Relaxed surfaces of YS2 (P21/c)

Miller indices refer to the conventional cell with roughly a = 7.8 Å, b = 3.9 Å, c = 7.8 Å, beta = 90.2°. A slab's termination, or an adsorbate's site, needn't be the most stable one. Unless it was free, the lattice is the bulk crystal's, which may come from another functional.

A (201) slab (24 S and 12 Y atoms), relaxed in r2SCAN with the first 18 atoms held:
36
Lattice="3.9085 0 0 0 17.5638 0 0 0 27.1137" pbc="T T F"
Y 2.782 8.883 11.183
S 1.328 4.286 11.272
S 0.929 10.932 11.39
S 2.884 17.134 12.191
S 3.283 6.217 12.308
Y 0.828 1.62 12.398
Y 3.081 12.393 12.949
S 0.626 7.796 13.039
S 1.025 14.442 13.156
S 2.979 3.08 13.957
S 2.58 9.727 14.075
Y 1.127 5.13 14.164
Y 2.782 15.903 14.716
S 1.328 11.306 14.805
S 0.929 0.388 14.923
S 2.884 6.59 15.724
S 3.283 13.237 15.841
Y 0.828 8.64 15.931
S 0.558 0.413 6.801
S 0.655 4.02 7.814
Y 2.477 2.019 7.895
S 0.445 0.258 8.896
Y 3.108 5.479 9.52
S 1.077 7.478 9.52
S 2.948 13.841 10.313
S 2.538 2.638 10.577
Y 0.989 15.468 10.708
Y 2.944 2.055 16.405
S 0.584 14.885 16.537
S 0.994 3.681 16.801
S 3.031 10.045 17.594
Y 1.154 12.043 17.593
S 2.4 17.264 18.218
Y 0.523 15.504 19.218
S 2.609 13.503 19.299
S 2.512 17.11 20.313
